Relaxed point defects in ZnN6 (P21/c)

Each is one defect in a periodic cell, named by the atoms that it adds and removes. Nearby atoms may have rearranged, and its site needn't be the most stable one. Unless it was free, the lattice is the bulk crystal's, which may come from another functional.

Ag in place of one Zn atom (AgN96Zn15, charge +1), loosely relaxed in r2SCAN+rVV10:
112
Lattice="-6.1083 0 6.7497 -7.6254 0 -6.8129 0 -16.0526 0" pbc="T T T"
N -7.442 -4.089 -6.168
N -7.495 -1.107 -5.416
Ag -6.588 -15.192 -5.264
N -7.295 -4.857 -5.324
N -5.671 -12.367 -5.012
N -5.602 -8.483 -4.651
N -8.978 -8.573 -4.526
N -7.184 -5.707 -4.479
N -7.198 -1.74 -4.418
N -5.725 -11.439 -4.327
N -8.972 -11.791 -4.135
Zn -8.918 -6.611 -3.988
Zn -5.453 -6.598 -3.94
N -10.081 -1.8 -3.721
N -6.934 -2.322 -3.462
N -7.934 -14.722 -3.331
N -4.61 -14.384 -3.001
Zn -5.55 -9.519 -2.911
N -10.786 -15.052 -2.585
Zn -8.963 -9.326 -2.62
N -7.533 -15.128 -2.326
N -10.702 -10.247 -2.289
N -7.268 -10.203 -2.17
N -3.824 -10.214 -2.24
N -5.483 -7.536 -2.178
N -5.221 -4.481 -2.154
N -4.241 -14.941 -2.065
N -8.884 -7.382 -2.139
N -8.881 -4.316 -2.143
N -10.595 -11.358 -1.822
N -7.205 -11.323 -1.693
N -5.146 -3.429 -1.707
N -3.735 -11.244 -1.588
N -8.763 -3.32 -1.593
N -10.512 -15.418 -1.47
N -10.441 -12.425 -1.421
N -7.11 -15.562 -1.283
N -1.549 -6.88 -1.255
N -11.82 -6.704 -1.34
N -1.64 -2.218 -1.267
N -7.108 -12.375 -1.246
N -11.972 -2.293 -1.215
N -5.106 -2.302 -1.24
N -3.849 -15.524 -1.076
N -5.024 -7.146 -1.129
N -8.444 -6.92 -1.109
N -3.633 -12.202 -0.967
N -8.645 -2.243 -1.024
Zn -3.396 -1.419 -0.818
Zn -6.841 -1.494 -0.707
Zn -10.351 -1.292 -0.7
N -11.455 -6.15 -0.399
N -1.108 -6.479 -0.272
N -4.588 -6.77 -0.132
N -8.035 -6.469 -0.136
N -12.516 -9.305 0.038
Zn -10.283 -14.205 0.109
N -0.808 -14.503 0.155
N -9.151 -9.681 0.224
N -2.246 -9.424 0.27
N -5.68 -9.887 0.392
Zn -6.952 -14.663 0.503
N -1.839 -14.375 0.546
N -3.119 -3.98 0.67
Zn -3.836 -14.985 0.915
N -6.582 -3.818 0.853
N -8.593 -13.718 0.988
N -11.781 -13.321 1.007
N -12.122 -8.893 1.038
N -10.319 -0.255 1.009
N -5.313 -13.752 1.105
N -3.376 -0.851 1.136
N -6.684 -0.563 1.074
N -8.743 -9.147 1.159
N -5.268 -9.302 1.292
N -1.817 -9.004 1.251
N -10.182 -3.574 1.278
N -3.014 -4.858 1.402
N -6.469 -4.759 1.5
N -8.505 -12.764 1.748
N -1.888 -11.939 1.721
N -10.026 -4.616 1.733
N -5.174 -12.828 1.892
N -9.789 -0.668 2.024
N -8.309 -8.597 2.147
N -2.901 -1.342 2.138
N -6.262 -1.088 2.086
N -4.821 -8.696 2.244
N -6.4 -5.758 2.195
N -2.952 -5.798 2.173
N -9.896 -5.724 2.226
N -8.393 -11.892 2.481
Zn -4.692 -6.712 2.508
N -4.992 -11.977 2.636
Zn -8.157 -6.614 2.563
N -5.856 -1.577 3.041
N -9.297 -1.043 2.994
N -3.419 -14.677 3.17
N -7.06 -14.575 3.572
N -8.005 -3.895 3.825
Zn -8.252 -9.307 4.047
N -4.424 -4.032 3.99
Zn -4.792 -9.26 4.206
N -6.546 -15.219 4.317
N -6.532 -10.143 4.503
N -8.133 -7.326 4.473
N -4.581 -7.286 4.482
N -7.866 -3.096 4.631
N -4.357 -3.199 4.77
N -6.452 -11.128 5.222
N -6.322 -12.046 5.896
Zn -6.088 -2.195 6.537

Ag in place of one Zn atom (AgN96Zn15, atomic moments summing to 0.7 μB), loosely relaxed in r2SCAN+rVV10:
112
Lattice="-6.1083 0 6.7497 -7.6254 0 -6.8129 0 -16.0526 0" pbc="T T T"
N -7.429 -3.991 -6.114
Ag -6.774 -14.963 -5.371
N -7.313 -1.049 -5.394
N -7.28 -4.792 -5.303
N -5.606 -8.431 -4.673
N -8.948 -8.53 -4.586
N -7.171 -5.673 -4.486
N -7.066 -1.661 -4.381
N -5.698 -11.355 -4.313
N -8.943 -11.654 -4.216
Zn -8.9 -6.576 -3.991
Zn -5.452 -6.551 -3.915
N -10.09 -1.648 -3.735
N -6.841 -2.217 -3.394
N -7.956 -14.631 -3.308
N -4.616 -14.463 -3.188
Zn -5.545 -9.532 -2.975
Zn -8.963 -9.334 -2.716
N -10.819 -15.006 -2.456
N -7.539 -15.077 -2.329
N -10.696 -10.195 -2.311
N -4.265 -14.993 -2.225
N -3.839 -10.209 -2.225
N -7.266 -10.148 -2.158
N -5.466 -7.531 -2.182
N -8.881 -7.39 -2.166
N -5.174 -4.481 -2.162
N -8.85 -4.336 -2.245
N -10.584 -11.316 -1.844
N -7.221 -11.268 -1.675
N -5.102 -3.439 -1.687
N -8.74 -3.348 -1.673
N -3.781 -11.268 -1.617
N -10.469 -15.416 -1.37
N -10.43 -12.372 -1.427
N -7.101 -15.55 -1.307
N -1.54 -6.853 -1.271
N -11.831 -6.701 -1.345
N -3.902 -15.528 -1.206
N -7.142 -12.313 -1.208
N -11.971 -2.276 -1.231
N -5.067 -2.332 -1.186
N -1.634 -2.213 -1.219
N -5.009 -7.151 -1.13
N -8.448 -6.957 -1.122
N -8.627 -2.293 -1.074
N -3.712 -12.254 -1.037
Zn -6.828 -1.481 -0.798
Zn -3.376 -1.363 -0.795
Zn -10.315 -1.299 -0.755
N -11.452 -6.144 -0.411
N -1.102 -6.401 -0.308
N -4.574 -6.786 -0.128
N -8.044 -6.539 -0.132
N -12.544 -9.257 0.029
N -1.021 -14.939 0.165
N -2.263 -9.362 0.225
N -9.18 -9.76 0.277
Zn -10.291 -14.415 0.354
N -5.683 -9.901 0.395
Zn -6.945 -14.73 0.528
Zn -3.747 -14.807 0.711
N -1.827 -14.284 0.681
N -3.141 -3.952 0.712
N -6.622 -3.887 0.806
N -11.699 -13.204 0.988
N -12.137 -8.84 1.021
N -6.758 -0.64 1.05
N -10.209 -0.367 1.027
N -8.571 -13.774 1.056
N -5.34 -13.778 1.125
N -3.465 -0.755 1.133
N -8.759 -9.215 1.199
N -1.811 -8.949 1.198
N -10.128 -3.63 1.197
N -5.276 -9.312 1.294
N -3.028 -4.843 1.425
N -6.494 -4.809 1.475
N -11.713 -12.274 1.738
N -2.002 -11.876 1.749
N -9.981 -4.655 1.692
N -8.488 -12.814 1.804
N -5.211 -12.848 1.904
N -6.313 -1.173 2.047
N -2.945 -1.217 2.121
N -9.754 -0.81 2.061
N -8.312 -8.655 2.176
N -4.836 -8.704 2.248
N -6.407 -5.794 2.188
N -2.956 -5.802 2.175
N -9.867 -5.747 2.223
N -8.389 -11.926 2.523
Zn -8.149 -6.681 2.545
Zn -4.691 -6.727 2.51
N -5.029 -11.991 2.642
N -5.897 -1.681 2.989
N -9.328 -1.231 3.044
N -3.52 -14.615 3.328
N -7.021 -14.632 3.647
N -7.975 -3.981 3.967
N -4.437 -4.045 4.009
Zn -8.247 -9.333 4.098
Zn -4.807 -9.277 4.213
N -6.439 -15.285 4.331
N -6.532 -10.179 4.533
N -8.12 -7.343 4.477
N -4.608 -7.286 4.487
N -7.845 -3.138 4.731
N -4.368 -3.196 4.773
N -6.47 -11.176 5.244
N -6.373 -12.106 5.906
Zn -6.071 -2.042 6.538

Ag in place of one Zn atom (AgN96Zn15, charge +2, atomic moments summing to 0.8 μB), loosely relaxed in r2SCAN+rVV10:
112
Lattice="-6.1083 0 6.7497 -7.6254 0 -6.8129 0 -16.0526 0" pbc="T T T"
N -7.426 -4.101 -6.18
N -7.283 -4.862 -5.329
N -7.42 -1.193 -5.31
Ag -6.292 -15.394 -5.126
N -5.715 -12.496 -5.016
N -8.997 -8.558 -4.561
N -5.62 -8.528 -4.586
N -7.182 -5.707 -4.477
N -5.841 -11.561 -4.361
N -7.204 -1.881 -4.321
N -9.017 -11.765 -4.185
Zn -8.936 -6.602 -4.012
Zn -5.454 -6.616 -3.932
N -10.074 -1.738 -3.647
N -7.776 -14.827 -3.432
N -7.018 -2.514 -3.384
N -4.556 -14.476 -3.035
Zn -5.543 -9.446 -2.778
Zn -8.936 -9.289 -2.671
N -10.722 -15.01 -2.624
N -7.432 -15.19 -2.379
N -3.828 -10.266 -2.288
N -10.731 -10.155 -2.318
N -7.277 -10.22 -2.207
N -8.869 -7.37 -2.163
N -5.158 -4.471 -2.153
N -4.167 -14.996 -2.084
N -5.485 -7.504 -2.137
N -8.975 -4.306 -2.049
N -10.645 -11.274 -1.902
N -7.229 -11.348 -1.752
N -5.116 -3.422 -1.699
N -10.517 -12.373 -1.575
N -3.733 -11.295 -1.633
N -10.44 -15.335 -1.491
N -8.832 -3.303 -1.518
N -7.102 -15.581 -1.299
N -7.154 -12.414 -1.332
N -1.561 -6.886 -1.27
N -11.838 -6.683 -1.338
N -5.108 -2.289 -1.235
N -11.995 -2.229 -1.219
N -1.632 -2.213 -1.197
N -3.748 -15.541 -1.089
N -5.017 -7.091 -1.099
N -8.441 -6.916 -1.124
N -3.613 -12.257 -1.023
N -8.68 -2.212 -0.978
Zn -10.365 -1.213 -0.763
Zn -3.399 -1.462 -0.714
Zn -6.852 -1.599 -0.567
N -11.458 -6.156 -0.39
N -1.14 -6.469 -0.284
Zn -10.216 -13.814 -0.197
N -4.578 -6.682 -0.119
N -8.042 -6.473 -0.144
N -12.48 -9.328 0.074
N -9.135 -9.722 0.207
N -2.268 -9.432 0.247
N -0.666 -14.61 0.259
N -5.658 -9.826 0.345
Zn -6.947 -14.657 0.503
N -1.706 -14.432 0.594
N -3.135 -3.905 0.709
Zn -3.779 -14.953 0.862
N -8.608 -13.696 0.907
N -6.639 -3.754 0.862
N -11.729 -13.472 1.019
N -5.29 -13.751 1.082
N -8.729 -9.183 1.141
N -12.113 -8.932 1.09
N -6.719 -0.534 1.111
N -10.493 -0.385 1.072
N -1.839 -9.001 1.222
N -3.378 -0.822 1.198
N -5.278 -9.245 1.261
N -10.221 -3.626 1.253
N -3.019 -4.791 1.429
N -6.509 -4.702 1.497
N -8.511 -12.768 1.706
N -1.932 -11.944 1.674
N -10.042 -4.658 1.723
N -5.162 -12.814 1.86
N -8.295 -8.63 2.126
N -6.295 -1.025 2.141
N -9.897 -0.803 2.052
N -4.863 -8.638 2.228
N -9.896 -5.758 2.231
N -6.419 -5.705 2.177
N -2.955 -5.74 2.189
N -2.9 -1.299 2.204
N -8.394 -11.93 2.476
Zn -4.706 -6.651 2.507
Zn -8.146 -6.639 2.537
N -4.989 -11.954 2.595
N -9.314 -1.174 2.973
N -3.362 -14.647 3.132
N -5.894 -1.487 3.111
N -7.104 -14.504 3.552
N -7.995 -3.884 3.885
Zn -8.257 -9.323 4.032
N -4.46 -3.96 3.975
Zn -4.865 -9.181 4.182
N -6.622 -15.123 4.34
N -6.535 -10.154 4.519
N -8.122 -7.347 4.453
N -4.617 -7.238 4.475
N -7.85 -3.094 4.699
N -4.39 -3.131 4.76
N -6.432 -11.133 5.242
N -6.293 -12.046 5.922
Zn -6.079 -2.218 6.582

Ag in place of one Zn atom (AgN96Zn15, charge -2, atomic moments summing to 0.7 μB), loosely relaxed in r2SCAN+rVV10:
112
Lattice="-6.1083 0 6.7497 -7.6254 0 -6.8129 0 -16.0526 0" pbc="T T T"
Ag -7.62 -14.097 -6.719
N -7.336 -3.652 -5.571
N -7.528 -0.546 -5.54
N -7.29 -4.682 -5.058
N -5.77 -8.799 -4.855
N -5.73 -12.676 -4.782
N -9.047 -8.594 -4.701
Zn -5.417 -6.786 -4.608
N -7.214 -5.767 -4.51
N -7.093 -0.899 -4.488
N -9.264 -11.588 -4.315
N -5.684 -11.781 -4.055
Zn -8.906 -6.662 -4.07
N -10.129 -1.645 -3.638
N -6.657 -1.203 -3.452
N -4.324 -14.47 -3.103
N -7.87 -14.033 -2.961
Zn -5.651 -9.47 -2.988
Zn -9.095 -9.53 -2.916
N -5.372 -7.48 -2.585
N -5.201 -4.113 -2.583
N -10.787 -10.3 -2.265
N -8.986 -7.522 -2.257
N -8.697 -4.297 -2.328
N -10.832 -15.064 -2.236
N -7.351 -10.162 -2.226
N -3.965 -10.198 -2.232
N -3.883 -14.924 -2.144
N -7.44 -14.633 -2.08
N -5.072 -3.179 -1.93
N -11.994 -3.296 -1.756
N -8.59 -3.29 -1.788
N -10.687 -11.372 -1.697
N -3.915 -11.222 -1.572
N -4.948 -7.011 -1.551
N -7.241 -11.094 -1.444
N -10.417 -15.51 -1.189
N -6.98 -15.269 -1.152
N -10.598 -12.384 -1.158
N -8.481 -7.129 -1.229
N -1.534 -6.836 -1.213
N -8.492 -2.222 -1.208
N -5.005 -2.178 -1.231
Zn -6.757 -1.191 -1.166
N -3.41 -15.406 -1.136
N -11.921 -2.269 -1.101
N -1.597 -2.267 -1.053
N -11.86 -6.698 -1.004
N -3.846 -12.177 -0.94
N -7.108 -11.948 -0.692
Zn -3.314 -1.335 -0.683
N -4.543 -6.563 -0.567
Zn -10.201 -1.414 -0.61
N -8.013 -6.76 -0.244
N -1.195 -6.306 -0.25
N -12.704 -9.883 -0.058
N -11.454 -6.262 0.004
N -2.342 -9.464 0.119
N -9.243 -9.726 0.285
N -5.744 -9.454 0.495
N -6.498 -4.181 0.487
Zn -10.375 -14.64 0.636
Zn -3.44 -14.674 0.77
Zn -6.936 -14.878 0.893
N -12.304 -9.412 0.938
N -6.714 -0.824 0.931
N -3.232 -3.878 0.958
N -9.898 -3.648 1.04
N -8.63 -13.828 1.072
N -1.898 -9.03 1.087
N -5.225 -13.899 1.152
N -11.914 -13.63 1.232
N -1.94 -13.532 1.198
N -8.853 -9.192 1.224
N -10.18 -0.553 1.209
N -3.276 -0.604 1.202
N -6.416 -4.968 1.316
N -5.333 -9.03 1.486
N -3.116 -4.821 1.601
N -9.794 -4.651 1.6
N -8.567 -12.852 1.799
N -5.154 -12.862 1.792
N -1.833 -12.539 1.87
N -6.277 -1.446 1.873
N -8.45 -8.635 2.222
N -6.372 -5.821 2.191
N -9.758 -5.707 2.199
N -2.876 -1.136 2.213
N -9.699 -1.005 2.224
N -3.02 -5.829 2.282
N -5.048 -11.886 2.386
N -8.479 -11.931 2.478
N -4.895 -8.591 2.53
Zn -8.108 -6.683 2.608
N -5.867 -2.03 2.778
Zn -4.721 -6.626 2.956
N -7.136 -15.077 3.2
N -9.243 -1.441 3.186
N -3.603 -14.633 3.588
Zn -8.356 -9.327 4.121
N -6.626 -15.438 4.178
N -7.883 -4.15 4.272
N -6.694 -10.328 4.417
N -4.458 -4.256 4.436
N -7.991 -7.382 4.515
Zn -4.932 -9.294 4.583
N -6.683 -11.491 4.762
N -4.677 -7.281 4.839
N -6.631 -12.61 5.043
N -7.78 -3.243 4.966
N -6.115 -15.723 5.223
Zn -6.001 -1.389 6.247

Ag in place of one Zn atom (AgN96Zn15, charge -3), loosely relaxed in r2SCAN+rVV10:
112
Lattice="-6.1083 0 6.7497 -7.6254 0 -6.8129 0 -16.0526 0" pbc="T T T"
Ag -7.681 -14.053 -6.703
N -7.249 -3.595 -5.493
N -7.553 -0.56 -5.519
Zn -8.907 -6.912 -4.988
N -7.159 -4.65 -5.035
N -5.775 -12.701 -4.773
N -9.114 -8.912 -4.839
N -5.748 -8.656 -4.599
N -7.131 -5.753 -4.533
N -7.087 -0.908 -4.479
Zn -5.457 -6.697 -4.165
N -5.736 -11.802 -4.05
N -9.367 -11.934 -3.935
N -10.145 -1.351 -3.533
N -6.625 -1.211 -3.454
N -4.376 -14.723 -3.195
N -7.81 -14.209 -3.008
Zn -9.051 -9.398 -2.946
Zn -5.596 -9.439 -2.744
N -8.924 -7.414 -2.609
N -8.732 -4.095 -2.587
N -5.162 -4.191 -2.539
N -5.314 -7.447 -2.289
N -3.937 -15.127 -2.213
N -10.906 -14.873 -2.163
N -3.912 -10.288 -2.224
N -10.768 -10.125 -2.193
N -7.37 -10.14 -2.178
N -7.401 -14.751 -2.081
N -5.06 -3.252 -1.888
N -8.612 -3.168 -1.925
Zn -2.183 -9.106 -1.845
N -3.912 -11.386 -1.707
N -12.002 -3.305 -1.729
N -8.476 -6.965 -1.581
N -10.691 -11.156 -1.55
N -7.315 -11.096 -1.423
N -4.959 -6.918 -1.26
N -3.473 -15.542 -1.174
N -10.45 -15.387 -1.164
N -3.865 -12.433 -1.228
N -11.883 -6.969 -1.203
N -1.451 -6.309 -1.155
N -8.503 -2.177 -1.215
N -5.003 -2.247 -1.2
N -6.959 -15.337 -1.112
N -1.608 -2.29 -1.061
N -11.932 -2.249 -1.122
Zn -6.74 -1.263 -1.099
N -10.586 -12.122 -0.94
Zn -10.217 -1.313 -0.783
N -7.226 -11.98 -0.697
N -8.052 -6.522 -0.598
Zn -3.321 -1.461 -0.532
N -4.611 -6.42 -0.282
N -11.423 -6.562 -0.231
N -2.235 -9.955 -0.002
N -1.105 -6.123 -0.019
N -12.59 -9.736 0.185
N -5.73 -9.425 0.213
Zn -3.5 -14.586 0.59
N -9.211 -9.652 0.574
N -6.635 -4.089 0.594
Zn -10.399 -14.682 0.745
N -9.954 -3.914 0.812
Zn -6.947 -14.913 0.934
N -6.671 -0.854 0.973
N -8.641 -13.889 1.107
N -5.268 -13.865 1.129
N -1.9 -9.71 1.116
N -12.229 -9.205 1.139
N -3.215 -3.628 1.118
N -10.206 -0.626 1.125
N -11.959 -13.647 1.231
N -1.992 -13.544 1.171
N -5.276 -9.006 1.182
N -3.328 -0.511 1.23
N -6.523 -4.932 1.365
N -8.777 -9.138 1.516
N -9.865 -4.853 1.469
N -5.185 -12.785 1.687
N -3.126 -4.646 1.656
N -8.547 -12.931 1.861
N -6.227 -1.451 1.927
N -1.903 -12.717 2.049
N -9.731 -1.129 2.119
N -5.064 -11.768 2.205
N -4.784 -8.567 2.198
N -9.806 -5.852 2.159
N -6.429 -5.836 2.178
N -3.01 -5.709 2.226
N -2.913 -0.939 2.281
N -8.325 -8.627 2.513
N -8.419 -12.032 2.56
Zn -4.681 -6.604 2.725
N -5.805 -2.011 2.842
Zn -8.12 -6.673 2.868
N -9.288 -1.595 3.071
N -7.147 -15.115 3.257
N -3.712 -14.384 3.704
Zn -4.87 -9.351 4.062
N -7.899 -4.004 4.064
N -6.639 -15.459 4.244
N -6.557 -10.277 4.416
N -4.472 -4.292 4.508
N -4.752 -7.392 4.589
N -6.519 -11.437 4.752
N -8.015 -7.13 4.763
N -7.794 -3.182 4.853
N -6.521 -12.559 5.03
N -6.129 -15.736 5.288
Zn -6.024 -1.44 6.293

Si in place of one N atom (N95SiZn16, charge -1), loosely relaxed in r2SCAN+rVV10:
112
Lattice="-6.1083 0 6.7497 -7.6254 0 -6.8129 0 -16.0526 0" pbc="T T T"
N -7.571 -3.803 -5.965
Zn -7.646 -14.787 -5.923
N -7.521 -0.702 -5.602
N -7.386 -4.762 -5.361
N -5.861 -12.734 -5.069
N -9.29 -11.716 -4.684
N -7.285 -5.798 -4.738
N -5.771 -11.707 -4.562
N -5.929 -8.619 -4.623
N -7.101 -1.297 -4.63
Zn -8.993 -6.74 -4.054
Zn -5.763 -6.701 -3.956
N -6.722 -1.877 -3.713
N -10.043 -1.487 -3.431
N -7.777 -14.9 -3.2
N -4.372 -14.727 -3.094
Zn -5.62 -9.708 -2.992
N -3.915 -10.447 -2.357
N -10.709 -10.017 -2.429
N -7.307 -10.465 -2.274
N -5.167 -7.699 -2.297
N -8.42 -7.37 -2.313
N -7.436 -15.316 -2.18
N -10.818 -14.925 -2.23
N -3.987 -15.183 -2.103
N -5.486 -4.401 -2.109
N -11.863 -4.327 -2.086
Zn -8.864 -9.197 -2.018
N -10.763 -11.115 -1.888
N -7.225 -11.551 -1.733
N -3.774 -11.433 -1.656
N -5.302 -3.378 -1.617
N -11.897 -3.292 -1.597
N -8.571 -4.742 -1.533
N -10.751 -12.134 -1.36
N -4.778 -7.215 -1.283
N -11.208 -6.971 -1.285
N -8.596 -3.605 -1.289
N -10.348 -15.373 -1.206
N -7.135 -12.581 -1.232
N -1.647 -2.221 -1.2
N -7.095 -15.725 -1.093
N -3.584 -15.674 -1.076
N -8.573 -2.433 -1.109
N -5.146 -2.279 -1.114
N -11.929 -2.19 -1.065
N -3.575 -12.355 -1
Si -8.578 -6.511 -0.904
N -0.931 -6.163 -0.807
Zn -10.227 -1.281 -0.793
N -10.406 -6.585 -0.487
N -2.442 -9.171 -0.327
N -4.394 -6.737 -0.29
Zn -3.371 -1.801 -0.301
Zn -6.812 -1.605 -0.236
N -12.71 -9.415 0.009
N -9.137 -9.844 0.062
N -5.726 -10.099 0.378
N -7.699 -6.637 0.472
Zn -6.888 -14.606 0.574
Zn -3.46 -14.767 0.686
Zn -10.296 -14.68 0.714
N -2.016 -8.777 0.692
N -3.364 -3.67 0.781
N -12.385 -9.027 1.04
N -1.752 -13.873 1.147
N -12.037 -13.815 1.13
N -8.604 -13.758 1.105
N -5.161 -13.797 1.092
N -9.039 -9.382 1.129
Zn -5.89 -6.674 1.134
N -10.307 -3.74 1.103
N -7.009 -3.262 1.105
N -10.061 -0.573 1.094
N -5.515 -9.314 1.19
N -3.292 -0.655 1.353
N -6.687 -0.419 1.382
N -2.964 -4.514 1.489
N -6.355 -4.105 1.589
N -1.718 -12.759 1.656
N -10.259 -4.705 1.725
N -8.492 -12.785 1.837
N -5.058 -12.84 1.845
N -1.613 -8.455 1.754
N -5.294 -8.449 2.033
N -5.742 -4.964 2.127
N -9.722 -1.101 2.136
N -8.953 -8.882 2.205
Zn -8.511 -6.804 2.2
N -2.674 -5.379 2.233
N -10.192 -5.726 2.383
N -2.846 -1.076 2.395
N -6.234 -0.845 2.416
N -8.339 -11.88 2.522
N -4.922 -11.957 2.563
N -9.403 -1.6 3.117
N -5.793 -1.295 3.38
N -3.624 -14.505 3.605
N -7.039 -14.35 3.765
Zn -4.806 -9.128 3.874
N -7.93 -4.015 4.014
N -7.915 -7.291 4.056
N -6.502 -10.104 4.333
Zn -8.347 -9.266 4.295
N -6.609 -14.851 4.706
N -4.397 -7.312 4.781
N -7.82 -3.157 4.766
N -7.467 -6.686 5.016
N -6.417 -11.086 5.059
N -6.135 -15.386 5.686
N -6.339 -12.001 5.746
Zn -6.063 -1.336 6.005

Si in place of one N atom (N95SiZn16, charge +1), loosely relaxed in r2SCAN+rVV10:
112
Lattice="-6.1083 0 6.7497 -7.6254 0 -6.8129 0 -16.0526 0" pbc="T T T"
Zn -7.672 -14.673 -6.161
N -7.346 -3.826 -5.796
N -7.563 -0.601 -5.598
N -7.321 -4.755 -5.122
N -5.902 -12.803 -4.933
N -8.949 -8.578 -4.658
N -9.291 -11.763 -4.566
N -5.626 -8.678 -4.572
N -7.141 -1.069 -4.566
N -7.324 -5.746 -4.411
N -5.781 -11.917 -4.217
Zn -5.672 -6.732 -4.094
N -6.744 -1.52 -3.584
N -10.126 -1.408 -3.612
N -4.381 -14.513 -3.209
N -7.8 -14.405 -3.192
Zn -8.916 -6.052 -3.181
Zn -5.53 -9.448 -2.713
Zn -8.966 -9.107 -2.72
N -5.146 -4.221 -2.58
N -8.796 -4.016 -2.608
N -10.703 -10.182 -2.353
N -10.815 -14.811 -2.29
N -3.779 -10.266 -2.253
N -7.327 -10.208 -2.336
N -5.251 -7.426 -2.263
N -3.978 -14.993 -2.247
N -7.389 -14.9 -2.24
N -5.09 -3.285 -1.917
N -8.66 -3.142 -1.872
N -8.882 -7.364 -1.844
N -11.946 -3.322 -1.651
N -3.776 -11.323 -1.636
N -7.284 -11.208 -1.636
N -10.567 -11.133 -1.591
N -11.915 -7.306 -1.442
N -10.37 -15.312 -1.279
N -3.55 -15.495 -1.228
N -6.948 -15.421 -1.236
N -4.811 -6.953 -1.246
N -5.051 -2.294 -1.21
N -1.646 -2.325 -1.206
N -11.94 -2.203 -1.162
N -3.739 -12.31 -1.053
N -8.549 -2.197 -1.131
N -7.195 -12.14 -0.97
N -10.412 -12.002 -0.859
Zn -6.744 -1.332 -0.846
Zn -10.278 -1.2 -0.797
Zn -3.338 -1.401 -0.729
N -1.081 -6.084 -0.55
N -11.327 -7.148 -0.414
Si -9.536 -7.406 -0.347
N -4.37 -6.532 -0.265
N -5.64 -9.6 -0.03
N -2.213 -9.299 0.103
N -9.273 -9.129 0.241
N -12.649 -9.827 0.327
Zn -3.472 -14.693 0.603
Zn -10.351 -14.559 0.6
N -6.639 -4.063 0.634
Zn -6.937 -14.761 0.681
N -5.172 -9.192 0.933
N -12.091 -13.76 1.061
N -8.607 -13.827 1.118
N -5.213 -13.802 1.092
N -1.78 -13.818 1.074
N -1.752 -8.948 1.123
N -9.165 -6.49 1.072
N -3.114 -3.765 1.122
N -10.236 -3.465 1.116
N -6.694 -0.673 1.07
N -3.323 -0.6 1.14
N -10.202 -0.477 1.089
N -12.222 -9.263 1.229
N -8.57 -9.187 1.212
N -6.407 -4.963 1.305
N -10.26 -4.576 1.363
N -5.128 -12.784 1.727
N -1.733 -12.755 1.678
N -10.279 -5.789 1.664
N -2.99 -4.727 1.733
N -8.506 -12.911 1.921
N -4.699 -8.788 1.981
N -6.222 -5.926 2.037
N -7.887 -9.162 2.149
N -6.272 -1.223 2.066
N -9.744 -0.938 2.111
N -2.898 -1.018 2.195
N -5.009 -11.817 2.339
Zn -4.492 -6.841 2.286
N -2.87 -5.766 2.373
Zn -7.92 -6.828 2.522
N -8.382 -12.065 2.683
N -5.877 -1.749 3.009
N -9.319 -1.384 3.082
N -6.961 -14.689 3.503
Zn -4.801 -10.056 3.501
N -3.6 -14.326 3.566
N -7.925 -4.071 3.952
N -4.885 -7.457 4.391
N -8.052 -7.359 4.394
N -6.583 -15.102 4.508
N -6.468 -10.359 4.541
N -4.351 -4.378 4.712
N -7.827 -3.23 4.727
Zn -8.149 -9.311 4.827
N -6.403 -11.415 5.16
N -7.599 -6.681 5.315
N -6.178 -15.536 5.564
N -6.326 -12.403 5.734
Zn -6.08 -1.438 6.12
